Relaxed structures: P-3m1 Pr2O2S(0001) on Cmcm Ta3N5(001)

6 cells of Pr2O2S(0001) on 4 of Ta3N5(001), with [11-20] along [100]; the film is strained by −1.4% and −3.1% in the plane and +2.1% along its normal. The learned potential PET-MAD placed the film on the substrate, for up to three pairs of terminations. DFT then relaxed up to 6 Å on each side of the interface, with the rest of the substrate held and the rest of the film rigid, and the same atoms of each slab alone.

The interface (100 N, 36 O, 36 Pr, 18 S and 60 Ta atoms), relaxed in r2SCAN+rVV10:
250
Lattice="3.874 0 0 0 20.4808 0 0 0 60.48" pbc="T T F"
N 1.934 2.02 7.366
N 3.871 7.14 7.366
N 1.934 12.26 7.366
N 3.871 17.38 7.366
Ta 3.871 1.461 7.632
Ta 1.934 6.581 7.632
Ta 3.871 11.702 7.632
Ta 1.934 16.822 7.632
N 1.935 4.817 8.088
N 3.872 9.937 8.088
N 1.935 15.057 8.088
N 3.872 20.177 8.088
Ta 1.936 3.241 9.191
Ta 3.873 8.361 9.191
Ta 1.936 13.481 9.191
Ta 3.873 18.601 9.191
N 3.873 2.507 9.301
N 1.936 7.627 9.301
N 3.873 12.748 9.301
N 1.936 17.868 9.301
N 1.939 4.658 10.699
N 0.002 9.778 10.699
N 1.939 14.898 10.699
N 0.002 20.018 10.699
N 1.937 1.987 11.103
N 3.873 7.107 11.103
N 1.937 12.227 11.103
N 3.873 17.347 11.103
Ta 0.002 1.381 11.3
Ta 1.94 6.501 11.3
Ta 0.002 11.621 11.3
Ta 1.94 16.741 11.3
Ta 1.937 3.752 12.513
Ta 0 8.872 12.513
Ta 1.937 13.992 12.513
Ta 0 19.112 12.513
N 0 3.158 12.653
N 1.937 8.278 12.653
N 0 13.398 12.653
N 1.937 18.518 12.653
N 0 0.482 13.121
N 1.937 5.602 13.121
N 0 10.722 13.121
N 1.937 15.842 13.121
Ta 0 2.016 14.464
N 1.937 2.694 14.464
Ta 1.937 7.136 14.464
N 0 7.814 14.464
Ta 0 12.257 14.464
N 1.937 12.934 14.464
Ta 1.937 17.377 14.464
N 0 18.054 14.464
N 0 0.482 15.808
N 1.937 5.602 15.808
N 0 10.722 15.808
N 1.937 15.842 15.808
N 0 3.158 16.276
N 1.937 8.278 16.276
N 0 13.398 16.276
N 1.937 18.518 16.276
Ta 1.937 3.752 16.416
Ta 0 8.872 16.416
Ta 1.937 13.992 16.416
Ta 0 19.112 16.416
Ta 0 1.369 17.649
Ta 1.937 6.489 17.649
Ta 0 11.609 17.649
Ta 1.937 16.729 17.649
N 1.937 1.963 17.789
N 0 7.083 17.789
N 1.937 12.203 17.789
N 0 17.323 17.789
N 1.937 4.639 18.256
N 0 9.759 18.256
N 1.937 14.879 18.256
N 0 19.999 18.256
N 0 2.426 19.6
Ta 1.937 3.104 19.6
N 1.937 7.547 19.6
Ta 0 8.224 19.6
N 0 12.667 19.6
Ta 1.937 13.344 19.6
N 1.937 17.787 19.6
Ta 0 18.464 19.6
N 1.937 4.639 20.944
N 0 9.759 20.944
N 1.937 14.879 20.944
N 0 19.999 20.944
N 1.937 1.963 21.412
N 0 7.083 21.412
N 1.937 12.203 21.412
N 0 17.323 21.412
Ta 0 1.369 21.552
Ta 1.937 6.489 21.552
Ta 0 11.609 21.552
Ta 1.937 16.729 21.552
Ta 1.937 3.752 22.785
Ta 0 8.872 22.785
Ta 1.937 13.992 22.785
Ta 0 19.112 22.785
N 0 3.158 22.925
N 1.937 8.278 22.925
N 0 13.398 22.925
N 1.937 18.518 22.925
N 0 0.482 23.393
N 1.937 5.602 23.393
N 0 10.722 23.393
N 1.937 15.842 23.393
Ta 0 2.016 24.737
N 1.937 2.694 24.737
Ta 1.937 7.136 24.737
N 0 7.814 24.737
Ta 0 12.257 24.737
N 1.937 12.934 24.737
Ta 1.937 17.377 24.737
N 0 18.054 24.737
N 0 0.482 26.08
N 1.937 5.602 26.08
N 0 10.722 26.08
N 1.937 15.842 26.08
N 0 3.158 26.548
N 1.937 8.278 26.548
N 0 13.398 26.548
N 1.937 18.518 26.548
Ta 1.937 3.752 26.688
Ta 0 8.872 26.688
Ta 1.937 13.992 26.688
Ta 0 19.112 26.688
Ta 0.043 1.419 27.909
Ta 1.912 6.477 27.888
Ta 3.831 11.659 27.909
Ta 1.962 16.718 27.888
N 3.836 7.078 28.038
N 0.038 17.319 28.038
N 1.991 1.984 28.088
N 1.883 12.224 28.088
N 2.002 4.646 28.536
N 3.827 9.784 28.526
N 1.872 14.887 28.536
N 0.047 20.025 28.526
N 1.836 7.599 29.796
N 2.038 17.84 29.796
N 0.129 2.469 29.91
Ta 3.771 8.284 29.85
N 3.745 12.709 29.91
Ta 0.103 18.525 29.85
Ta 2.03 3.226 30.05
Ta 1.845 13.467 30.049
N 1.749 4.649 31.336
N 3.724 9.653 31.29
N 2.125 14.89 31.336
N 0.149 19.894 31.29
Ta 1.807 6.498 31.506
Ta 2.067 16.738 31.505
Ta 0.204 1.24 31.596
N 3.726 7.002 31.579
Ta 3.67 11.481 31.596
N 0.148 17.242 31.579
N 2.162 1.85 31.747
N 1.713 12.09 31.747
O 1.668 7.244 33.425
O 2.206 17.484 33.425
O 0.437 0.834 33.568
Pr 3.557 8.626 33.639
O 3.438 11.075 33.568
Pr 0.317 18.866 33.638
O 2.906 4.007 33.995
O 0.97 14.248 33.995
Pr 2.434 1.842 34.43
Pr 1.441 12.083 34.43
Pr 0.968 5.109 34.477
Pr 2.907 15.349 34.478
S 1.18 9.656 36.049
S 2.696 19.897 36.05
S 2.958 6.362 36.281
S 0.918 16.602 36.281
S 0.802 2.897 36.391
S 3.074 13.137 36.39
Pr 0.952 0.614 38.206
Pr 0.98 7.462 38.192
Pr 2.924 10.855 38.206
Pr 2.895 17.703 38.192
Pr 2.881 4.064 38.258
Pr 0.994 14.305 38.258
O 2.906 1.784 38.875
O 0.97 5.197 38.875
O 2.906 8.611 38.875
O 0.97 12.024 38.875
O 2.906 15.438 38.875
O 0.97 18.851 38.875
O 0.967 0.623 40.663
O 2.904 4.037 40.663
O 0.967 7.45 40.663
O 2.904 10.864 40.663
O 0.967 14.277 40.663
O 2.904 17.691 40.663
Pr 2.905 1.773 41.314
Pr 0.968 5.187 41.314
Pr 2.905 8.6 41.314
Pr 0.968 12.014 41.314
Pr 2.905 15.427 41.314
Pr 0.968 18.84 41.314
S 0.969 2.91 43.274
S 2.906 6.324 43.274
S 0.969 9.737 43.274
S 2.906 13.151 43.274
S 0.969 16.564 43.274
S 2.906 19.977 43.274
Pr 0.969 0.635 45.234
Pr 2.906 4.048 45.234
Pr 0.969 7.462 45.234
Pr 2.906 10.875 45.234
Pr 0.969 14.288 45.234
Pr 2.906 17.702 45.234
O 2.906 1.784 45.886
O 0.97 5.197 45.886
O 2.906 8.611 45.886
O 0.97 12.024 45.886
O 2.906 15.438 45.886
O 0.97 18.851 45.886
O 0.967 0.623 47.674
O 2.904 4.037 47.674
O 0.967 7.45 47.674
O 2.904 10.864 47.674
O 0.967 14.277 47.674
O 2.904 17.691 47.674
Pr 2.899 1.778 48.353
Pr 0.962 5.191 48.353
Pr 2.899 8.605 48.353
Pr 0.962 12.018 48.353
Pr 2.899 15.432 48.353
Pr 0.962 18.845 48.353
S 0.967 2.914 50.35
S 2.904 6.327 50.35
S 0.967 9.741 50.35
S 2.904 13.154 50.35
S 0.967 16.568 50.35
S 2.904 19.981 50.35
Pr 0.967 0.643 52.358
Pr 2.904 4.056 52.358
Pr 0.967 7.47 52.358
Pr 2.904 10.883 52.358
Pr 0.967 14.297 52.358
Pr 2.904 17.71 52.358
O 2.906 1.79 52.99
O 0.969 5.203 52.99
O 2.906 8.617 52.99
O 0.969 12.03 52.99
O 2.906 15.444 52.99
O 0.969 18.857 52.99

The strained slab of P-3m1 Pr2O2S(0001) alone (36 O, 36 Pr and 18 S atoms), relaxed in r2SCAN+rVV10:
90
Lattice="3.874 0 0 0 20.4808 0 0 0 33.6" pbc="T T F"
O 0.97 0.602 7.181
O 2.908 4.016 7.181
O 0.97 7.429 7.181
O 2.907 10.842 7.181
O 0.971 14.256 7.181
O 2.908 17.669 7.181
Pr 2.907 1.75 7.82
Pr 0.971 5.163 7.82
Pr 2.907 8.577 7.821
Pr 0.971 11.99 7.82
Pr 2.908 15.403 7.821
Pr 0.971 18.817 7.821
S 0.97 2.889 9.784
S 2.907 6.303 9.784
S 0.97 9.716 9.784
S 2.907 13.13 9.784
S 0.97 16.543 9.784
S 2.907 19.956 9.784
Pr 0.97 0.616 11.743
Pr 2.907 4.029 11.743
Pr 0.97 7.443 11.743
Pr 2.907 10.856 11.743
Pr 0.97 14.27 11.743
Pr 2.907 17.683 11.743
O 2.908 1.767 12.397
O 0.971 5.181 12.397
O 2.908 8.594 12.397
O 0.971 12.008 12.397
O 2.908 15.421 12.397
O 0.971 18.835 12.397
O 0.968 0.607 14.185
O 2.905 4.02 14.185
O 0.968 7.434 14.185
O 2.905 10.847 14.185
O 0.968 14.26 14.185
O 2.905 17.674 14.185
Pr 2.906 1.756 14.836
Pr 0.969 5.17 14.836
Pr 2.906 8.583 14.836
Pr 0.969 11.997 14.836
Pr 2.906 15.41 14.836
Pr 0.969 18.824 14.836
S 0.97 2.893 16.796
S 2.907 6.307 16.796
S 0.97 9.72 16.796
S 2.907 13.134 16.796
S 0.97 16.547 16.796
S 2.907 19.961 16.796
Pr 0.97 0.618 18.757
Pr 2.907 4.031 18.757
Pr 0.97 7.445 18.757
Pr 2.907 10.858 18.757
Pr 0.97 14.272 18.757
Pr 2.907 17.685 18.757
O 2.908 1.767 19.408
O 0.971 5.181 19.408
O 2.908 8.594 19.408
O 0.971 12.008 19.408
O 2.908 15.421 19.408
O 0.971 18.835 19.408
O 0.968 0.607 21.197
O 2.905 4.02 21.197
O 0.968 7.434 21.197
O 2.905 10.847 21.197
O 0.968 14.26 21.197
O 2.905 17.674 21.197
Pr 2.9 1.761 21.875
Pr 0.963 5.175 21.875
Pr 2.9 8.588 21.875
Pr 0.963 12.002 21.875
Pr 2.9 15.415 21.875
Pr 0.963 18.829 21.875
S 0.968 2.897 23.872
S 2.905 6.311 23.872
S 0.968 9.724 23.872
S 2.905 13.138 23.872
S 0.968 16.551 23.872
S 2.905 19.965 23.872
Pr 0.968 0.626 25.88
Pr 2.905 4.04 25.88
Pr 0.968 7.453 25.88
Pr 2.905 10.867 25.88
Pr 0.968 14.28 25.88
Pr 2.905 17.694 25.88
O 2.907 1.773 26.512
O 0.97 5.187 26.512
O 2.907 8.6 26.512
O 0.97 12.014 26.512
O 2.907 15.427 26.512
O 0.97 18.84 26.512
